Relaxed structures: Fm-3m Pt(100) on Fm-3m Au(100)

9 cells of Pt(100) on 8 of Au(100), with [01-1] along [001]; the film is strained by −1.5% and −1.5% in the plane and +2.4% along its normal. The learned potential PET-MAD placed the film on the substrate, for up to three pairs of terminations. DFT then relaxed up to 6 Å on each side of the interface, with the rest of the substrate held and the rest of the film rigid, and the same atoms of each slab alone.

The interface (Au48Pt54), relaxed in r2SCAN+rVV10:
102
Lattice="5.8147 5.8147 0 -5.8147 5.8147 0 0 0 35.84" pbc="T T F"
Au -1.451 4.355 6.632
Au 1.456 4.355 6.632
Au -4.358 7.262 6.632
Au -1.451 7.262 6.632
Au 1.456 7.262 6.632
Au 4.364 7.262 6.632
Au -1.451 10.17 6.632
Au 1.456 10.17 6.632
Au 0.001 2.9 8.669
Au -2.906 5.807 8.669
Au 0.001 5.807 8.669
Au 2.908 5.807 8.669
Au -2.906 8.715 8.669
Au 0.001 8.715 8.669
Au 2.908 8.715 8.669
Au 0.001 11.622 8.669
Au -1.447 1.457 10.737
Au -4.354 4.364 10.737
Au -1.447 4.364 10.737
Au 1.46 4.364 10.737
Au -4.354 7.271 10.737
Au -1.447 7.271 10.737
Au 1.46 7.271 10.737
Au -1.447 10.179 10.737
Au -2.917 2.934 12.781
Au -0.012 2.887 12.758
Au -5.782 5.8 12.79
Au -2.927 5.798 12.791
Au -0.017 5.831 12.757
Au 2.934 5.832 12.757
Au -2.885 8.7 12.758
Au 0.022 8.747 12.779
Au 1.454 4.343 14.647
Au -1.436 1.452 14.794
Au -1.538 4.361 14.815
Au -4.356 7.179 14.845
Au -1.465 7.26 14.798
Au 1.456 7.352 14.77
Au -1.363 10.174 14.799
Au -4.352 4.386 15.118
Au 0.05 2.967 16.745
Au 2.864 2.977 16.744
Au 0.082 5.757 16.719
Au 2.834 5.753 16.706
Au -0.088 8.598 16.944
Au 5.659 5.912 17.032
Au 2.996 8.583 16.962
Au -2.754 5.925 17.053
Pt 1.427 4.239 18.918
Pt -0.535 2.252 19.219
Pt -2.446 4.221 19.205
Pt -4.39 6.155 19.224
Pt -0.548 6.175 19.239
Pt 3.392 6.177 19.241
Pt -2.437 8.065 19.227
Pt 1.425 8.076 19.159
Pt -0.526 10.035 19.19
Pt 1.42 2.312 21.179
Pt -0.482 4.209 21.174
Pt 3.328 4.209 21.172
Pt -2.468 6.14 21.241
Pt 1.421 6.124 21.165
Pt 5.313 6.141 21.236
Pt -0.5 8.106 21.221
Pt 3.346 8.105 21.224
Pt 1.42 10.018 21.23
Pt -0.514 2.278 23.214
Pt -2.444 4.211 23.239
Pt 1.423 4.216 23.237
Pt -0.512 6.148 23.205
Pt 3.356 6.147 23.202
Pt -4.393 6.159 23.241
Pt -2.456 8.093 23.212
Pt 1.422 8.076 23.238
Pt -0.528 10.026 23.238
Pt 1.422 2.274 25.228
Pt -0.516 4.212 25.228
Pt 3.361 4.212 25.228
Pt -2.454 6.15 25.228
Pt 1.422 6.15 25.228
Pt 5.299 6.15 25.228
Pt -0.516 8.088 25.228
Pt 3.361 8.088 25.228
Pt 1.422 10.027 25.228
Pt -0.517 2.273 27.234
Pt -2.455 4.211 27.234
Pt 1.421 4.211 27.234
Pt -4.393 6.149 27.234
Pt -0.517 6.149 27.234
Pt 3.36 6.149 27.234
Pt -2.455 8.087 27.234
Pt 1.421 8.087 27.234
Pt -0.517 10.025 27.234
Pt 1.42 2.273 29.189
Pt -0.518 4.211 29.189
Pt 3.359 4.211 29.189
Pt -2.456 6.149 29.189
Pt 1.42 6.149 29.189
Pt 5.297 6.149 29.189
Pt -0.518 8.087 29.189
Pt 3.358 8.087 29.189
Pt 1.42 10.025 29.189

The strained slab of Fm-3m Pt(100) alone (Pt54), relaxed in r2SCAN+rVV10:
54
Lattice="5.8147 5.8147 0 -5.8147 5.8147 0 0 0 23.04" pbc="T T F"
Pt -0.516 2.268 6.545
Pt -2.455 4.206 6.545
Pt 1.422 4.206 6.545
Pt -4.393 6.144 6.545
Pt -0.517 6.144 6.545
Pt 3.361 6.144 6.545
Pt -2.455 8.082 6.545
Pt 1.422 8.082 6.545
Pt -0.516 10.02 6.545
Pt 1.422 2.268 8.519
Pt -0.516 4.206 8.519
Pt 3.361 4.206 8.519
Pt -2.454 6.144 8.519
Pt 1.423 6.144 8.519
Pt 5.299 6.144 8.519
Pt -0.516 8.082 8.519
Pt 3.361 8.082 8.519
Pt 1.423 10.021 8.52
Pt -0.515 2.268 10.517
Pt -2.453 4.206 10.517
Pt 1.423 4.206 10.517
Pt -4.392 6.144 10.517
Pt -0.515 6.144 10.517
Pt 3.361 6.144 10.517
Pt -2.454 8.083 10.517
Pt 1.423 8.082 10.517
Pt -0.515 10.021 10.517
Pt 1.424 2.268 12.519
Pt -0.515 4.206 12.519
Pt 3.362 4.206 12.519
Pt -2.453 6.145 12.519
Pt 1.424 6.145 12.519
Pt 5.3 6.145 12.519
Pt -0.515 8.083 12.519
Pt 3.362 8.083 12.519
Pt 1.424 10.021 12.519
Pt -0.515 2.267 14.525
Pt -2.454 4.205 14.525
Pt 1.423 4.205 14.525
Pt -4.392 6.143 14.525
Pt -0.516 6.144 14.525
Pt 3.361 6.144 14.525
Pt -2.454 8.082 14.525
Pt 1.423 8.082 14.525
Pt -0.516 10.02 14.525
Pt 1.422 2.267 16.481
Pt -0.516 4.205 16.481
Pt 3.36 4.205 16.481
Pt -2.455 6.144 16.481
Pt 1.422 6.144 16.481
Pt 5.298 6.143 16.481
Pt -0.517 8.082 16.481
Pt 3.36 8.082 16.481
Pt 1.422 10.02 16.481
